Relaxed structures from a DFT study of C on As's site at the perfect screw dislocation in GaAs (F-43m)

They can include metastable forms and reference structures, such as a clean host or a free molecule. Learned potentials proposed many of the starting structures, and made any amorphous part.

Carriers that the clean core traps (288 As and 288 Ga atoms, charge -2, net moment 2 μB), relaxed in r2SCAN:
576
Lattice="21.2493 -19.6576 2.0034 20.655 19.6576 -2.0062 0 0 16.0337" pbc="T T T"
Ga 30.109 10.243 -0.962
As 13.842 9.343 -0.752
Ga 13.836 6.887 -0.685
As 27.777 9.472 -0.749
As 25.467 6.183 -0.562
Ga 16.155 10.177 -0.599
Ga 23.126 10.262 -0.564
As 16.154 12.632 -0.561
Ga 25.434 13.564 -0.585
As 18.509 6.119 -0.509
Ga 20.82 6.962 -0.488
As 20.812 9.418 -0.529
As 23.118 12.719 -0.502
Ga 18.462 13.475 -0.47
Ga 18.533 3.664 -0.367
As 18.44 15.928 -0.322
Ga 20.738 16.783 -0.29
Ga 40.726 0.398 0.029
As 20.657 19.232 -0.024
Ga 5.792 0.477 0.113
Ga 29.998 0.55 0.321
As 25.699 -3.654 0.377
Ga 14.111 -2.947 0.381
As 5.691 2.921 0.385
Ga 35.973 3.606 0.444
Ga 28.015 -2.807 0.459
As 33.672 2.734 0.626
Ga 8.01 3.698 0.619
As 11.839 -3.852 0.723
As 8.007 6.166 0.73
As 30.406 -6.943 0.827
Ga 11.812 -6.268 0.782
Ga 31.288 6.956 0.913
As 10.336 9.403 0.974
As 31.292 9.415 0.991
As 9.463 -6.959 1.132
Ga 10.331 6.941 1.052
Ga 32.719 -6.155 1.186
As 28.939 6.258 1.221
Ga 12.667 10.178 1.205
As 32.713 -3.685 1.256
As 12.716 2.768 1.317
Ga 28.953 3.834 1.293
Ga 26.616 10.284 1.299
As 15.014 6.083 1.365
As 17.325 9.374 1.423
As 24.297 9.454 1.424
As 26.616 12.743 1.372
Ga 14.981 13.45 1.43
Ga 7.058 -2.758 1.54
Ga 15.018 3.621 1.508
As 21.991 6.154 1.524
Ga 17.328 6.917 1.471
Ga 24.303 6.997 1.45
Ga 19.637 10.215 1.476
As 19.627 12.67 1.528
Ga 21.936 13.515 1.527
As 4.75 -3.634 1.594
Ga 35.035 -2.929 1.584
As 26.662 2.908 1.578
As 10.676 -0.595 1.732
As 19.709 2.848 1.674
Ga 22.012 3.697 1.662
As 21.903 15.967 1.685
As 34.915 -0.489 1.942
Ga 12.907 0.339 1.906
Ga 26.607 0.437 1.899
As 17.504 -0.456 2.007
As 24.337 -0.395 1.979
Ga 2.28 0.436 2.008
Ga 19.793 0.399 1.959
Ga 37.225 0.369 2.019
As 6.96 -0.323 2.097
As 20.005 -16.809 2.298
Ga 22.308 -15.956 2.31
As 22.199 -3.691 2.283
Ga 17.568 -2.906 2.27
Ga 24.502 -2.836 2.318
As 22.284 -13.501 2.446
As 19.924 -6.989 2.441
Ga 22.233 -6.144 2.441
As 15.27 -3.754 2.398
As 37.167 2.811 2.398
Ga 4.537 3.729 2.406
Ga 17.623 -12.746 2.497
Ga 24.596 -12.662 2.516
As 17.62 -10.287 2.546
As 24.593 -10.204 2.544
Ga 19.933 -9.445 2.492
Ga 15.28 -6.205 2.538
As 15.309 -13.585 2.601
As 26.91 -6.903 2.597
As 29.267 -3.626 2.588
Ga 26.907 -9.357 2.673
Ga 10.625 -2.888 2.686
As 9.173 3.014 2.721
Ga 12.966 -9.473 2.764
As 12.969 -7.025 2.776
Ga 29.241 -6.089 2.771
Ga 32.475 3.637 2.755
As 32.475 6.104 2.847
Ga 30.036 0.605 2.884
Ga 30.113 10.253 3.049
Ga 9.084 0.607 3.088
As 11.522 6.109 3.124
As 33.919 -7.03 3.196
Ga 8.289 -6.091 3.202
Ga 11.524 3.64 3.217
Ga 31.577 -2.888 3.287
As 30.125 3.011 3.251
Ga 13.841 6.914 3.326
Ga 27.781 7.014 3.28
As 13.834 9.375 3.258
As 27.783 9.47 3.276
As 8.315 -3.628 3.385
As 25.467 6.188 3.449
Ga 16.153 10.188 3.409
Ga 23.122 10.254 3.445
As 16.147 12.643 3.448
Ga 25.428 13.553 3.416
As 18.504 6.11 3.499
Ga 20.815 6.955 3.517
As 20.809 9.411 3.479
As 23.114 12.709 3.505
Ga 18.457 13.482 3.539
As 36.221 -3.756 3.574
As 16.216 2.807 3.574
Ga 18.525 3.653 3.642
Ga 25.49 3.731 3.566
Ga 38.519 -2.908 3.701
Ga 3.549 -2.833 3.655
As 23.184 2.888 3.686
As 18.43 15.937 3.69
Ga 20.73 16.789 3.724
As 27.913 -0.324 3.876
As 13.964 -0.49 4.03
As 38.455 -0.457 3.963
As 3.385 -0.394 3.994
As 20.955 -0.424 3.992
Ga 16.274 0.366 3.952
Ga 23.233 0.437 3.965
Ga 40.745 0.398 4.012
As 20.638 19.238 4.001
Ga 33.859 0.339 4.066
Ga 5.655 0.437 4.075
As 31.628 -0.596 4.242
As 23.48 -16.771 4.29
Ga 18.821 -16.003 4.335
As 18.737 -3.728 4.29
Ga 21.036 -2.873 4.257
Ga 18.76 -6.181 4.439
As 25.701 -3.634 4.382
Ga 14.082 -2.93 4.388
Ga 28.009 -2.759 4.433
As 5.71 2.908 4.395
As 18.8 -13.545 4.479
As 25.763 -13.473 4.527
Ga 21.112 -12.7 4.459
As 21.106 -10.242 4.498
Ga 23.421 -9.398 4.532
As 16.453 -7.023 4.53
As 23.414 -6.941 4.47
Ga 35.97 3.621 4.467
Ga 16.456 -9.476 4.568
Ga 25.729 -6.092 4.557
Ga 14.142 -12.761 4.651
Ga 28.077 -12.648 4.696
As 14.144 -10.308 4.72
As 28.077 -10.196 4.7
As 11.761 -3.686 4.717
As 33.668 2.768 4.655
Ga 8.001 3.835 4.68
As 30.414 -6.96 4.84
Ga 11.767 -6.155 4.788
As 7.987 6.258 4.753
Ga 30.405 -9.414 4.926
Ga 31.283 6.94 4.918
As 10.34 9.414 4.984
As 31.288 9.402 4.995
As 9.454 -6.943 5.148
Ga 10.336 6.955 5.061
Ga 32.764 -6.269 5.191
As 32.791 -3.853 5.25
As 28.96 6.166 5.241
Ga 12.667 10.184 5.241
As 12.72 2.736 5.345
Ga 26.607 10.297 5.305
Ga 28.962 3.698 5.352
As 15.013 6.073 5.37
As 17.325 9.373 5.427
As 24.294 9.451 5.434
As 26.605 12.749 5.383
Ga 7.063 -2.808 5.513
Ga 15.021 3.607 5.523
As 21.986 6.156 5.532
Ga 17.326 6.914 5.479
Ga 24.298 6.994 5.461
Ga 19.638 10.215 5.482
As 19.631 12.672 5.532
Ga 14.982 13.447 5.45
Ga 21.943 13.519 5.533
As 4.747 -3.653 5.595
Ga 35.063 -2.949 5.592
As 26.643 2.922 5.587
Ga 9.045 0.55 5.653
As 19.707 2.848 5.68
Ga 22.011 3.701 5.667
As 21.914 15.975 5.688
Ga 19.774 0.397 5.943
Ga 26.744 0.478 5.859
As 17.494 -0.463 5.968
As 35.105 -0.504 5.963
As 6.832 -0.386 6.026
As 24.436 -0.379 5.982
Ga 37.352 0.365 6.026
Ga 12.832 0.31 6.059
Ga 2.277 0.436 6.054
As 20.006 -16.811 6.303
Ga 22.309 -15.962 6.314
As 22.211 -3.682 6.296
Ga 17.56 -2.911 6.267
Ga 24.515 -2.822 6.331
As 15.264 -3.762 6.388
As 37.188 2.805 6.399
Ga 4.534 3.728 6.39
As 22.287 -13.506 6.452
Ga 17.625 -12.74 6.508
Ga 24.599 -12.663 6.525
Ga 19.936 -9.44 6.503
As 19.929 -6.984 6.453
Ga 15.277 -6.213 6.536
Ga 22.24 -6.138 6.452
As 15.312 -13.575 6.619
As 17.623 -10.282 6.559
As 24.592 -10.207 6.551
As 26.905 -6.92 6.6
As 29.236 -3.637 6.576
Ga 12.962 -9.48 6.746
Ga 26.91 -9.378 6.675
As 12.962 -7.029 6.737
As 9.163 2.866 6.652
Ga 29.227 -6.094 6.769
Ga 10.624 -2.968 6.836
Ga 32.43 3.627 6.798
As 32.459 6.098 6.861
As 10.709 -0.546 7.012
As 31.661 -0.548 6.979
As 11.507 6.093 7.128
Ga 30.109 10.243 7.054
Ga 8.275 -6.09 7.221
Ga 31.576 -2.971 7.153
Ga 11.477 3.624 7.192
As 33.916 -7.024 7.253
As 30.116 2.868 7.337
Ga 13.836 6.887 7.332
Ga 27.774 7.024 7.253
As 13.842 9.343 7.264
As 27.777 9.472 7.268
As 8.284 -3.634 7.414
Ga 16.155 10.177 7.418
Ga 25.434 13.565 7.432
As 18.509 6.119 7.508
As 25.467 6.183 7.455
Ga 20.82 6.962 7.528
As 20.812 9.418 7.488
Ga 23.126 10.262 7.453
As 16.154 12.632 7.456
As 23.118 12.719 7.515
Ga 18.462 13.475 7.546
As 36.217 -3.76 7.602
As 16.234 2.809 7.589
Ga 25.485 3.726 7.599
Ga 38.513 -2.91 7.722
Ga 3.564 -2.825 7.66
As 23.177 2.888 7.691
Ga 18.533 3.664 7.65
As 18.44 15.928 7.695
Ga 20.738 16.783 7.727
Ga 33.784 0.308 7.93
Ga 23.229 0.436 7.937
As 14.153 -0.502 8.026
As 38.447 -0.463 8.022
As 3.484 -0.38 8.008
As 20.935 -0.421 7.984
As 27.784 -0.386 7.963
Ga 16.399 0.368 7.962
Ga 40.726 0.398 8.045
As 20.657 19.232 7.992
Ga 5.792 0.477 8.13
As 23.475 -16.769 8.303
Ga 18.83 -15.996 8.344
As 18.726 -3.723 8.296
Ga 21.026 -2.87 8.261
Ga 29.997 0.55 8.337
Ga 18.753 -6.178 8.446
As 25.699 -3.654 8.393
Ga 14.111 -2.947 8.398
As 5.691 2.921 8.402
As 18.807 -13.542 8.486
As 25.765 -13.472 8.538
Ga 21.116 -12.699 8.465
As 21.108 -10.244 8.506
Ga 23.421 -9.402 8.541
As 16.442 -7.018 8.539
As 23.412 -6.948 8.48
Ga 28.015 -2.807 8.475
Ga 35.973 3.605 8.462
Ga 16.447 -9.474 8.577
Ga 25.726 -6.106 8.564
As 33.671 2.734 8.643
Ga 8.01 3.698 8.636
Ga 14.128 -12.753 8.663
Ga 28.073 -12.628 8.739
As 14.126 -10.29 8.729
As 28.077 -10.178 8.725
As 11.839 -3.852 8.739
As 8.008 6.166 8.747
As 30.406 -6.943 8.843
Ga 11.812 -6.267 8.798
Ga 30.411 -9.405 8.937
Ga 31.288 6.956 8.93
As 10.336 9.403 8.991
As 31.292 9.415 9.007
As 9.463 -6.959 9.149
Ga 10.331 6.941 9.068
Ga 32.72 -6.155 9.203
As 28.939 6.258 9.238
Ga 12.667 10.178 9.222
As 32.714 -3.685 9.273
As 12.716 2.768 9.334
Ga 28.953 3.834 9.311
Ga 26.616 10.284 9.315
As 15.014 6.083 9.382
As 17.325 9.374 9.439
As 24.297 9.454 9.441
As 26.616 12.743 9.389
Ga 14.982 13.45 9.447
Ga 15.018 3.621 9.525
As 21.991 6.154 9.54
Ga 17.328 6.917 9.487
Ga 24.303 6.997 9.467
Ga 19.637 10.215 9.492
As 19.627 12.67 9.545
Ga 21.936 13.515 9.544
As 4.75 -3.634 9.611
Ga 35.035 -2.929 9.601
Ga 7.058 -2.758 9.557
As 26.662 2.908 9.595
As 10.675 -0.595 9.749
As 19.709 2.848 9.691
Ga 22.012 3.697 9.679
As 21.903 15.967 9.702
Ga 12.907 0.339 9.923
Ga 26.607 0.437 9.914
As 17.504 -0.456 10.024
As 34.916 -0.489 9.959
As 24.337 -0.396 9.996
Ga 2.28 0.436 10.024
Ga 19.793 0.399 9.976
Ga 37.226 0.368 10.036
As 6.96 -0.323 10.114
As 20.005 -16.809 10.315
Ga 22.308 -15.956 10.327
As 22.199 -3.692 10.3
Ga 17.568 -2.907 10.287
Ga 24.502 -2.836 10.335
As 15.27 -3.754 10.415
As 37.167 2.81 10.415
Ga 4.537 3.729 10.423
As 22.284 -13.501 10.463
Ga 17.623 -12.746 10.514
Ga 24.596 -12.662 10.533
Ga 19.933 -9.445 10.509
As 19.924 -6.99 10.458
Ga 22.233 -6.144 10.458
As 15.309 -13.586 10.618
As 17.62 -10.287 10.563
As 24.593 -10.204 10.561
As 26.91 -6.903 10.614
Ga 15.28 -6.205 10.555
As 29.267 -3.626 10.604
Ga 26.907 -9.357 10.69
Ga 10.624 -2.888 10.703
As 9.173 3.014 10.738
Ga 12.966 -9.473 10.781
As 12.969 -7.025 10.793
Ga 29.241 -6.089 10.788
Ga 32.475 3.637 10.772
Ga 30.036 0.605 10.901
As 32.474 6.104 10.864
Ga 9.084 0.607 11.105
As 11.522 6.109 11.141
Ga 30.113 10.253 11.066
As 33.92 -7.03 11.213
Ga 8.289 -6.092 11.219
Ga 11.524 3.64 11.233
Ga 31.577 -2.887 11.304
As 30.125 3.011 11.269
Ga 13.841 6.914 11.343
Ga 27.781 7.015 11.296
As 13.834 9.375 11.275
As 27.783 9.47 11.293
As 8.315 -3.628 11.402
Ga 16.153 10.188 11.426
Ga 25.428 13.553 11.433
As 18.503 6.11 11.515
As 25.467 6.188 11.466
Ga 20.815 6.955 11.534
As 20.809 9.411 11.495
Ga 23.122 10.254 11.461
As 16.147 12.643 11.464
As 23.114 12.709 11.521
As 36.221 -3.756 11.591
As 16.216 2.807 11.59
Ga 25.49 3.731 11.583
Ga 18.457 13.482 11.556
Ga 38.519 -2.908 11.718
Ga 3.549 -2.833 11.672
As 23.184 2.888 11.703
Ga 18.525 3.653 11.659
As 18.43 15.937 11.707
Ga 20.73 16.789 11.74
As 27.912 -0.324 11.893
As 13.964 -0.49 12.047
As 38.456 -0.457 11.98
As 3.385 -0.394 12.011
As 20.955 -0.424 12.009
Ga 16.274 0.366 11.969
Ga 23.233 0.437 11.982
Ga 40.745 0.398 12.029
As 20.638 19.238 12.018
Ga 33.86 0.339 12.084
Ga 5.655 0.437 12.092
As 23.48 -16.771 12.307
As 18.737 -3.728 12.307
Ga 21.036 -2.873 12.274
As 31.628 -0.595 12.258
Ga 18.821 -16.003 12.352
As 25.701 -3.634 12.399
Ga 14.082 -2.93 12.405
As 5.71 2.908 12.412
As 18.8 -13.545 12.496
As 25.763 -13.473 12.544
Ga 21.112 -12.7 12.476
As 21.106 -10.242 12.515
Ga 23.421 -9.398 12.549
As 16.453 -7.023 12.546
As 23.414 -6.941 12.487
Ga 18.76 -6.181 12.455
Ga 28.009 -2.759 12.45
Ga 35.971 3.621 12.484
Ga 16.456 -9.476 12.585
Ga 25.729 -6.092 12.574
Ga 14.142 -12.761 12.668
Ga 28.077 -12.648 12.713
As 14.144 -10.308 12.737
As 28.077 -10.196 12.717
As 11.761 -3.686 12.734
As 33.669 2.768 12.672
Ga 8.001 3.835 12.697
Ga 11.767 -6.155 12.805
As 7.987 6.258 12.77
Ga 30.405 -9.414 12.943
As 30.414 -6.959 12.857
Ga 31.283 6.94 12.935
As 10.34 9.414 13.001
As 31.288 9.402 13.012
Ga 10.336 6.955 13.078
As 9.453 -6.943 13.165
Ga 32.764 -6.268 13.207
As 32.791 -3.853 13.267
As 28.959 6.166 13.258
Ga 12.667 10.185 13.258
Ga 26.607 10.297 13.322
As 12.719 2.736 13.362
Ga 28.962 3.698 13.37
As 15.013 6.073 13.387
As 17.325 9.373 13.444
As 26.605 12.749 13.4
Ga 7.063 -2.808 13.53
Ga 15.021 3.607 13.54
As 21.986 6.156 13.548
Ga 17.326 6.914 13.495
Ga 24.298 6.993 13.477
As 24.294 9.451 13.45
Ga 19.638 10.215 13.499
As 19.631 12.672 13.549
Ga 14.982 13.448 13.467
Ga 21.943 13.519 13.549
As 4.747 -3.653 13.612
Ga 35.063 -2.949 13.608
As 26.643 2.922 13.604
Ga 9.045 0.55 13.67
As 19.707 2.848 13.697
Ga 22.011 3.701 13.684
As 21.914 15.975 13.705
Ga 26.745 0.478 13.877
As 17.494 -0.463 13.984
As 35.106 -0.504 13.98
As 6.832 -0.386 14.043
As 24.436 -0.379 13.999
Ga 19.774 0.397 13.96
Ga 37.352 0.365 14.043
Ga 12.832 0.31 14.076
Ga 2.277 0.436 14.071
As 20.006 -16.811 14.32
Ga 22.309 -15.962 14.331
As 22.211 -3.682 14.313
Ga 17.56 -2.91 14.284
Ga 24.516 -2.822 14.348
As 15.264 -3.761 14.405
As 37.188 2.805 14.416
Ga 4.534 3.728 14.407
As 22.287 -13.506 14.469
Ga 17.625 -12.739 14.525
Ga 24.599 -12.663 14.542
Ga 19.936 -9.44 14.52
As 19.929 -6.984 14.47
Ga 22.24 -6.138 14.469
As 15.312 -13.575 14.636
As 17.623 -10.281 14.576
As 24.592 -10.207 14.568
As 26.905 -6.92 14.617
Ga 15.277 -6.213 14.553
As 29.236 -3.636 14.593
Ga 26.91 -9.378 14.692
As 9.163 2.866 14.669
Ga 12.962 -9.48 14.762
As 12.962 -7.029 14.754
Ga 29.227 -6.093 14.786
Ga 32.429 3.626 14.815
Ga 10.624 -2.968 14.853
As 32.459 6.098 14.878
As 10.709 -0.546 15.029
As 31.661 -0.547 14.995
As 11.507 6.094 15.145
Ga 8.275 -6.091 15.238
Ga 31.576 -2.97 15.171
Ga 11.477 3.624 15.209
As 33.916 -7.024 15.27
Ga 27.774 7.024 15.27
As 8.284 -3.634 15.431
As 30.116 2.866 15.354
As 36.217 -3.76 15.619
As 16.235 2.809 15.606
Ga 25.485 3.726 15.617
Ga 38.513 -2.91 15.738
Ga 3.564 -2.825 15.677
As 23.177 2.888 15.708
Ga 33.784 0.309 15.947
As 14.153 -0.502 16.043
As 38.446 -0.462 16.039
As 3.484 -0.38 16.025
As 20.935 -0.421 16
As 27.784 -0.385 15.981
Ga 16.399 0.368 15.979
Ga 23.229 0.436 15.954
As 23.475 -16.769 16.32
As 18.726 -3.723 16.313
Ga 21.027 -2.87 16.278
Ga 18.83 -15.996 16.361
As 18.807 -13.541 16.503
Ga 21.116 -12.699 16.482
As 21.108 -10.244 16.522
As 23.412 -6.948 16.497
Ga 18.753 -6.178 16.463
As 25.765 -13.472 16.555
Ga 16.447 -9.474 16.594
Ga 23.421 -9.402 16.558
As 16.442 -7.018 16.556
Ga 25.726 -6.106 16.581
Ga 14.128 -12.753 16.68
As 14.126 -10.29 16.746
As 28.077 -10.178 16.742
Ga 28.073 -12.628 16.756
Ga 30.411 -9.405 16.954
